Relaxed structures: amorphous Zr46La21Si17Ba16 oxynitride with 39% N

A learned potential made each cell by melting and quenching, and DFT then relaxed it at 0 K.

A cell of the glass, with its volume free (Ba6La8N22O35Si7Zr18), relaxed in r2SCAN+rVV10:
96
Lattice="11.4599 0 0 0 11.4599 0 0 0 11.4599" pbc="T T T"
La 0.269 3.767 0.012
O 6.823 8.776 0.021
N 1.365 6.158 0.196
O 9.012 7.083 0.419
Zr 2.022 9.403 0.45
Zr 11.078 0.249 0.6
O 11.068 8.891 0.667
Zr 8.679 9.03 0.706
La 3.399 1.079 0.783
Zr 3.774 4.524 0.774
La 4.865 7.864 0.867
O 5.854 0.587 1.426
N 3.776 10.072 1.364
Zr 6.797 2.356 1.621
N 4.792 3.076 1.736
O 8.755 3.766 1.831
N 8.71 1.145 1.861
N 11.247 2.28 1.988
O 1.59 4.211 2.138
Zr 1.554 6.361 2.248
N 3.782 6.041 2.271
O 1.689 8.418 2.302
Si 9.604 2.48 2.431
O 11.128 10.891 2.518
Zr 5.179 10.662 2.708
O 2.4 1.873 2.832
N 8.851 9.071 2.789
Si 1.1 2.866 2.96
N 11.107 6.73 3.038
O 5.854 8.724 3.044
Zr 11.214 8.8 2.993
Ba 8.655 5.97 3.164
Zr 9.037 11.039 3.39
O 6.567 2.691 3.668
Zr 4.478 2.398 3.854
Si 3.804 5.683 3.933
N 4.071 0.23 4.042
O 9.504 2.558 4.154
O 2.201 6.128 4.366
N 7.114 11.057 4.42
N 0.707 2.985 4.613
Ba 1.196 0.058 4.655
N 3.95 4.163 4.685
Zr 6.895 8.998 4.702
O 4.762 6.705 4.772
O 0.699 8.581 4.835
N 10.137 10.728 5.047
O 10.289 4.951 5.148
Si 10.609 3.341 5.195
Zr 0.176 6.654 5.236
Zr 7.184 1.646 5.311
O 7.668 7.164 5.453
La 3.158 8.036 5.876
N 5.308 1.743 5.979
O 5.374 9.328 5.968
Zr 4.576 11.214 6.045
La 2.229 4.016 6.318
O 2.724 10.365 6.383
O 7.726 3.469 6.466
O 10.11 7.337 6.51
Ba 5.847 5.364 6.648
Si 8.535 7.512 6.817
N 8.426 1.001 6.943
N 10.46 2.935 6.886
N 1.249 6.05 6.894
Zr 9.534 10.769 6.879
O 8.195 9.11 7.046
Si 8.806 2.607 7.35
O 4.132 7.19 7.7
O 11.256 11.329 7.887
La 10.638 5.475 8.113
O 8.096 6.552 8.052
O 4.531 11.224 8.183
O 3.524 3.996 8.404
N 2.032 1.641 8.503
Zr 11.423 1.784 8.558
Ba 5.646 1.974 8.685
La 2.287 10.684 8.709
O 8.607 2.879 8.941
Ba 6.086 9.315 8.921
O 0.917 3.885 9.043
Si 2.431 3.116 9.284
La 2.606 6.569 9.316
O 0.143 7.355 9.297
O 7.319 0.151 9.517
N 3.045 8.721 10.298
O 10.244 5.227 10.428
Zr 8.503 1.228 10.544
N 10.651 1.689 10.477
Ba 7.692 5.211 10.54
N 2.729 3.132 10.948
O 4.823 5.747 11.042
O 7.097 2.648 11.107
Zr 11.035 7.036 11.12
O 9.352 10.81 11.298
N 1.468 11.282 11.316

A cell of the glass, with its volume free (Ba7La9N23O36Si6Zr19), relaxed in r2SCAN+rVV10:
100
Lattice="11.5733 0 0 0 11.5733 0 0 0 11.5733" pbc="T T T"
N 4.365 5.839 0.038
La 10.903 5.757 0.411
Zr 2.633 7.041 0.361
Si 2.418 11.181 0.428
N 7.02 4.759 0.712
O 6.622 10.999 0.779
O 3.976 11.346 0.96
O 9.746 0.869 1.193
O 4.447 2.837 1.202
N 1.5 5.481 1.217
Si 8.499 8.169 1.278
Zr 5.206 9.484 1.305
N 6.76 8.1 1.487
O 9.83 3.883 1.607
Zr 5.098 4.701 1.591
O 1.381 10.951 1.607
N 3.308 8.386 1.7
N 9.122 6.73 2.022
N 9.104 9.613 1.95
O 7.72 2.083 2.17
Zr 7.966 11.418 2.238
Zr 8.233 4.96 2.349
Zr 10.016 2.123 2.809
Ba 2.842 1.65 3.021
O 0.313 1.773 3.222
Zr 1.791 5.299 3.209
N 3.778 5.695 3.298
Ba 11.296 10.44 3.271
O 6.447 5.117 3.43
O 5.082 9.162 3.433
Zr 3.474 7.804 3.627
O 1.423 7.149 3.855
N 6.691 11.455 3.862
La 7.081 7.715 3.981
N 9.344 0.599 4.111
La 6.796 2.319 4.283
O 9.007 3.695 4.255
O 1.409 4.052 4.759
N 4.666 2.959 4.94
O 9.151 6.778 5.041
Zr 4.918 4.949 5.164
La 5.048 10.581 5.208
O 4.961 7.285 5.313
O 2.86 8.983 5.434
O 2.637 0.001 5.489
La 11.339 7.599 5.59
Zr 8.205 11.298 5.617
Ba 0.03 1.617 5.788
Zr 9.013 5.019 5.822
N 7.277 9.368 5.911
N 0.281 10.069 5.857
Si 1.944 10.211 6.128
N 6.862 5.124 6.239
O 6.746 0.911 6.434
O 10.999 5.005 6.531
Zr 1.667 4.649 6.727
O 1.571 6.879 6.812
N 3.685 5.311 6.9
Zr 3.546 7.439 6.976
N 9.569 0.05 7.178
Si 6.48 8.665 7.187
Ba 3.887 1.537 7.276
O 1.709 2.737 7.416
N 4.962 9.208 7.581
Si 7.115 5.808 7.796
O 2.174 10.122 7.767
Zr 11.058 10.283 7.848
O 10.085 2.616 7.873
N 10.975 8.123 7.886
N 8.712 5.29 8.082
Ba 7.176 2.723 8.185
N 7.24 7.53 8.169
Si 9.96 1.077 8.51
Zr 10.54 4.565 8.659
N 1.16 4.999 8.869
O 6.106 5.199 8.949
Zr 0.961 7.074 8.981
Zr 9.294 7.756 9.036
N 11.455 0.439 9.067
N 3.088 7.47 9.089
O 9.468 9.734 9.259
La 3.785 4.951 9.421
Zr 3.675 9.62 9.386
O 8.786 1.171 9.631
O 4.47 11.529 9.587
O 3.603 2.667 9.696
La 1.116 2.367 9.794
O 10.543 6.336 9.762
Ba 7.052 10.797 9.854
O 6.322 1.934 10.493
O 10.563 3.621 10.453
O 5.062 8.966 10.823
O 2.234 10.115 10.787
La 6.415 6.834 10.928
O 0.868 7.585 10.997
Zr 4.5 1.499 11.101
O 8.753 7.943 11.163
O 2.231 1.15 11.439
Ba 10.856 10.422 11.394
La 8.39 2.624 11.529

A cell of the glass, with its volume free (Ba6La8N22O35Si7Zr18), relaxed in r2SCAN+rVV10:
96
Lattice="11.3235 0 0 0 11.3235 0 0 0 11.3235" pbc="T T T"
Zr 7.219 9.182 0.139
Zr 10.53 3.676 0.248
N 7.402 6.964 0.212
Zr 3.919 8.385 0.191
O 3.132 10.323 0.277
N 4.65 1.326 0.508
Si 10.156 9.231 0.473
Ba 6.019 4.463 0.933
Zr 9.255 6.515 0.86
Zr 1.873 5.974 1.011
O 0.115 9.915 1.116
O 7.199 0.993 1.251
N 5.593 9.08 1.298
O 8.994 4.566 1.359
O 3.058 4.424 1.675
O 9.142 8.651 1.762
N 0.098 6.427 1.87
O 3.087 7.51 1.914
La 2.144 2.288 1.999
N 11.313 3.081 2.042
Ba 9.76 0.77 2.068
La 5.293 0.66 2.842
La 1.318 8.84 2.885
O 5.825 3.005 3.038
La 10.499 4.675 3.427
O 5.762 6.173 3.354
O 8.827 6.464 3.415
La 5.097 8.442 3.452
O 3.34 10.209 3.564
O 0.912 11.234 3.602
Zr 8.98 8.546 3.902
O 6.295 10.421 4.14
N 3.21 1.557 4.151
Ba 3.571 5.038 4.207
Si 2.406 0.072 4.322
O 8.116 3.77 4.403
O 8.93 10.487 4.415
Si 6.523 3.117 4.47
Zr 7.245 5.868 4.625
O 10.811 8.479 4.683
O 2.635 7.776 4.811
O 7.215 7.976 4.866
O 1.055 4.898 5.034
O 6.837 1.636 5.096
O 10.692 2.077 5.224
N 5.769 4.236 5.465
La 10.878 10.941 5.836
Zr 7.181 10.91 5.871
N 2.183 10.874 5.953
Zr 8.826 2.657 6.166
Zr 3.255 9.125 6.204
Zr 0.585 3.342 6.26
La 0.683 6.928 6.33
O 8.877 0.726 6.653
La 3.736 1.442 6.691
N 5.331 9.76 6.702
N 7.568 6.065 6.758
O 8.141 9.401 7
N 10.151 4.033 7.087
Zr 6.518 7.988 7.102
N 4.801 6.692 7.29
N 1.972 2.564 7.383
Zr 5.874 4.929 7.394
N 2.103 8.344 7.6
O 6.278 0.846 7.787
N 7.675 3.245 7.847
N 10.236 6.941 8.048
Zr 8.869 5.177 8.245
O 10.54 10.104 8.161
O 5.021 3.159 8.258
O 1.667 5.746 8.291
Si 6.419 2.334 8.518
Zr 9.328 8.601 8.663
Zr 3.281 7.05 8.798
Zr 5.22 10.455 8.833
N 3.731 0.437 9.245
N 7.028 8.213 9.209
Ba 8.932 0.691 9.282
O 6.917 5.374 9.338
O 4.002 8.953 9.46
Ba 2.785 3.36 9.643
Ba 1.389 10.106 9.557
Zr 0.268 6.395 9.733
Si 6.456 6.782 10.099
O 6.659 2.177 10.155
O 9.767 5.309 10.253
N 6.497 10.849 10.378
N 4.785 6.637 10.471
N 1.965 7.299 10.635
N 10.24 8.003 10.643
O 0.926 4.692 10.868
Si 3.44 0.504 10.951
O 10.061 1.94 10.988
O 2.032 1.339 11.19
O 9.088 10.322 11.224
Si 6.23 0.967 11.263

A cell of the glass, with its volume free (Ba6La9N23O35Si7Zr18), relaxed in r2SCAN+rVV10:
98
Lattice="11.5979 0 0 0 11.5979 0 0 0 11.5979" pbc="T T T"
O 3.605 1.274 0.037
La 8.504 9.222 0.326
Zr 5.551 0.804 0.48
O 1.553 2.851 0.524
O 2.373 9.739 0.508
Ba 6.67 4.228 0.669
N 10.49 3.644 0.928
La 4.532 9.059 0.984
O 11.255 0.666 1.146
O 2.323 5.551 1.057
Zr 10.076 5.51 1.202
La 2 0.151 1.585
Ba 0.979 7.98 1.799
O 6.487 1.928 1.915
O 6.952 8.011 1.94
O 8.222 10.863 1.881
O 4.588 11.23 1.935
O 8.356 5.546 2.287
O 9.797 7.982 2.302
Ba 9.25 1.584 2.746
La 1.362 3.873 2.704
O 5.898 5.74 2.711
O 11.275 5.722 2.908
Si 7.274 6.673 2.853
O 3.533 7.878 2.895
O 2.717 1.758 3.247
O 1.194 10.322 3.279
Zr 4.176 6.19 3.651
La 8.314 9.656 3.682
La 5.027 1.316 3.795
O 10.301 11.124 4.099
Zr 10.069 6.811 4.153
O 2.717 5.024 4.337
Si 11.588 10.162 4.339
O 0.255 2.842 4.377
N 7.912 7.077 4.389
N 11.103 8.534 4.715
O 4.868 3.32 4.987
O 7.54 0.069 5.213
O 5.072 6.826 5.244
La 1.742 1.037 5.318
Ba 3.507 9.206 5.31
O 6.123 9.476 5.289
O 9.257 2.514 5.371
N 3.988 0.121 5.557
N 0.641 10.479 5.931
Zr 10.902 3.527 6.005
N 10.571 5.825 6.029
Ba 7.117 3.874 6.064
Zr 3.341 4.013 6.198
Zr 6.744 7.646 6.183
Si 0.277 8.835 6.265
Si 6.962 10.547 6.257
La 9.87 0.361 6.449
O 1.578 7.823 6.486
O 8.227 9.437 6.529
N 11.591 1.857 7.039
N 1.285 4.38 7.038
N 3.028 2.196 7.269
Zr 4.471 0.592 7.409
Si 9.575 5.778 7.427
N 8.12 6.642 7.452
N 4.317 4.963 7.637
Zr 0.823 6.222 7.578
O 11.031 8.616 7.601
N 6.334 11.037 7.717
N 9.24 4.111 7.801
O 5.935 2.262 7.919
N 5.591 7.778 7.977
Zr 1.325 2.628 8.346
O 3.76 10.649 8.518
Zr 9.266 9.263 8.571
N 9.399 11.199 8.65
N 10.673 6.159 8.772
Zr 4.252 6.621 8.978
Zr 4.912 3.589 9.139
Zr 5.567 9.638 9.241
La 7.543 0.969 9.327
O 2.07 6.365 9.333
Zr 7.289 6.729 9.358
Ba 1.43 10.077 9.616
Zr 9.79 4.183 9.721
N 7.532 8.678 9.735
O 0.178 3.788 9.903
N 3.002 3.536 10.042
N 5.658 5.45 9.971
N 1.304 1.225 10.115
O 9.372 2.28 10.347
Si 10.392 6.967 10.273
O 4.341 8.322 10.352
N 10.357 8.629 10.377
O 5.961 2.37 10.662
N 8.935 5.977 10.766
Si 2.486 2.171 10.904
Zr 1.67 5.022 10.898
N 6.196 10.904 10.867
Zr 11.21 1.983 11.332
O 11.516 6.318 11.372

A cell of the glass, with its volume free (Ba7La8N24O37Si7Zr20), relaxed in r2SCAN+rVV10:
103
Lattice="11.6375 0 0 0 11.6375 0 0 0 11.6375" pbc="T T T"
O 1.26 4.657 0.012
N 2.349 7.158 0.096
Zr 9.046 8.361 0.074
N 2.417 10.737 0.103
O 3.553 2.35 0.293
Zr 0.334 6.851 0.315
N 5.31 11.373 0.282
O 7.311 1.576 0.386
O 5.619 6.615 0.413
O 11.035 8.688 0.484
Zr 0.032 3.273 0.561
Zr 2.197 1.015 0.789
O 8.01 4.521 0.757
Zr 7.397 11.098 0.79
La 3.593 4.899 0.949
Si 9.366 5.443 0.89
N 8.692 6.881 1.556
Zr 2.812 8.653 1.556
Zr 6.74 5.792 1.827
N 8.295 9.539 1.803
O 0.544 1.7 1.927
Si 4.811 11.277 1.917
N 10.464 4.582 1.979
Ba 10.815 10.782 2.059
O 5.605 4.245 2.275
O 3.562 0.627 2.498
N 4.334 9.765 2.451
N 0.344 6.862 2.607
N 3.464 6.952 2.624
O 6.161 0.235 2.717
Ba 8.101 2.737 2.702
O 2.461 4.124 2.921
N 1.513 9.476 3.055
Si 10.874 5.677 3.282
Zr 8.647 8.161 3.376
O 6.888 6.68 3.622
Zr 2.191 5.94 3.811
Si 0.408 8.258 3.767
O 8.962 0.349 3.907
N 10.495 8.974 3.916
Zr 2.821 10.859 3.943
La 5.035 8.021 4.02
O 9.614 6.26 4.129
La 0.513 2.554 4.258
Zr 7.242 11.176 4.348
O 0.185 4.893 4.402
Ba 4.607 3.267 4.662
N 7.215 9.214 4.734
O 7.231 3.395 4.932
N 1.642 0.402 5.132
N 1.25 7.548 5.111
O 4.004 10.056 5.32
O 3.334 5.437 5.466
N 10.411 2.112 5.818
Ba 10.687 10.842 5.88
N 6.741 0.056 6.324
Ba 7.974 6.237 6.269
N 4.912 7.82 6.424
Si 2.122 1.323 6.546
La 8.156 2.209 6.482
N 1.43 2.93 6.471
La 0.818 5.447 6.72
La 2.301 8.924 6.728
Zr 6.073 9.478 6.691
N 3.779 1.449 6.879
Zr 4.291 6.144 7.22
O 5.586 4.507 7.316
O 7.637 8.574 7.438
Zr 11.249 2.222 7.593
O 11.591 9.003 7.692
O 1.171 0.689 7.815
Zr 5.341 0.808 7.889
N 2.456 6.673 7.939
O 10.518 6.495 8.029
O 9.902 0.395 8.327
O 9.433 3.113 8.316
O 5.53 10.451 8.533
O 0.136 4.1 8.612
Si 11.036 7.89 8.745
La 8.281 10.162 8.877
O 8.032 5.237 8.971
N 6.53 2.167 9.149
O 2.685 9.468 9.086
Zr 6.226 4.504 9.187
Ba 2.516 3.039 9.309
Zr 10.017 4.87 9.38
N 5.032 6.469 9.389
O 9.849 8.616 9.602
O 4.154 0.868 9.708
O 0.589 7.548 9.829
Zr 2.837 7.551 9.787
Ba 0.32 10.729 9.856
La 8.811 1.659 10.126
Zr 3.983 10.565 10.378
Si 5.716 7.465 10.63
O 7.171 8.222 10.588
O 5.136 3.909 10.794
O 4.543 8.628 10.842
O 0.908 1.741 10.971
Zr 5.467 1.903 11.045
O 10.132 3.343 10.967
N 8.798 10.927 11.034
N 10.121 6.071 11.126

A cell of the glass, with its volume free (Ba7La9N23O36Si7Zr18), relaxed in r2SCAN+rVV10:
100
Lattice="11.547 0 0 0 11.547 0 0 0 11.547" pbc="T T T"
O 8.448 11.525 0.408
O 1.7 9.822 0.747
O 6.958 2.825 0.859
La 10.454 10.325 0.948
Zr 8.717 1.803 0.952
O 0.707 4.294 1.158
O 3.896 2.587 1.263
La 3.089 4.816 1.319
N 9.184 7.911 1.397
Zr 10.799 6.537 1.512
Ba 7.23 5.683 1.662
O 4.389 6.809 1.718
La 2.611 0.586 1.779
Zr 2.879 8.29 1.811
O 5.577 0.2 2.016
N 1.296 6.976 1.956
Zr 5.601 2.246 2.433
N 9.745 5.038 2.436
N 10.194 1.708 2.459
Zr 11.202 3.579 2.66
O 3.379 10.118 2.825
O 0.359 11.056 2.771
N 1.198 2.085 3.25
O 5.832 4.198 3.256
Si 11.461 0.951 3.376
Zr 8.822 8.341 3.361
N 8.523 10.357 3.374
Zr 6.686 11.095 3.705
N 7.031 1.662 3.833
N 2.904 5.031 3.888
O 10.647 7.502 3.915
O 4.048 1.979 4.055
Zr 1.474 6.457 4.097
N 7.757 6.694 4.087
N 2.939 7.929 4.051
La 5.001 6.429 4.205
Si 3.592 9.492 4.326
O 0.1 4.597 4.448
Zr 2.453 3.101 4.503
Zr 9.468 5.618 4.495
N 5.299 9.576 4.611
O 11.112 0.746 4.961
Zr 6.814 3.582 4.987
N 8.829 3.794 5.205
La 8.884 1.102 5.392
Ba 0.138 9.8 5.355
O 2.76 10.247 5.516
O 7.156 11.198 5.804
O 5.752 4.953 6.073
Si 5.802 8.981 6.142
O 1.304 6.697 6.197
Ba 4.446 0.636 6.349
O 5.013 7.553 6.313
O 6.567 2.193 6.509
N 1.916 2.989 6.48
O 10.246 6.055 6.505
O 7.368 8.613 6.491
La 10.904 3.695 6.685
Si 0.03 6.682 7.275
O 5.383 9.949 7.433
Ba 3.37 5.197 7.581
La 6.994 6.398 7.634
N 9.623 11.064 7.58
O 8.876 2.477 7.659
Ba 3.036 8.779 7.71
Zr 7.698 10.375 7.707
Si 7.242 2.255 7.984
Si 1.772 2.365 8.03
N 0.01 8.196 7.97
O 2.631 0.991 8.335
O 0.421 5.479 8.37
N 0.134 2.022 8.59
O 7.241 0.733 8.698
N 6.454 3.393 8.904
O 5.047 6.774 8.883
Zr 10.453 9.648 8.984
Zr 9.783 1.208 9.172
O 2.342 3.433 9.154
N 8.393 9.048 9.228
N 1.681 9.868 9.632
N 8.123 5.846 9.766
Zr 1.239 0.392 9.905
N 10.814 11.368 10.234
Ba 4.351 2.308 10.318
La 1.046 7.378 10.261
La 0.177 3.854 10.475
Zr 7.423 4.084 10.463
N 9.316 2.723 10.716
Zr 8.655 7.59 10.7
O 2.864 5.882 10.751
Zr 4.872 6.818 10.844
O 10.628 8.639 10.811
Si 2.726 9.887 10.96
O 3.46 11.373 11.031
O 10.787 6.063 11.121
N 3.754 8.598 11.234
O 5.577 4.894 11.293
O 1.355 1.612 11.44
O 6.684 7.766 11.413
Ba 6.166 10.322 11.359
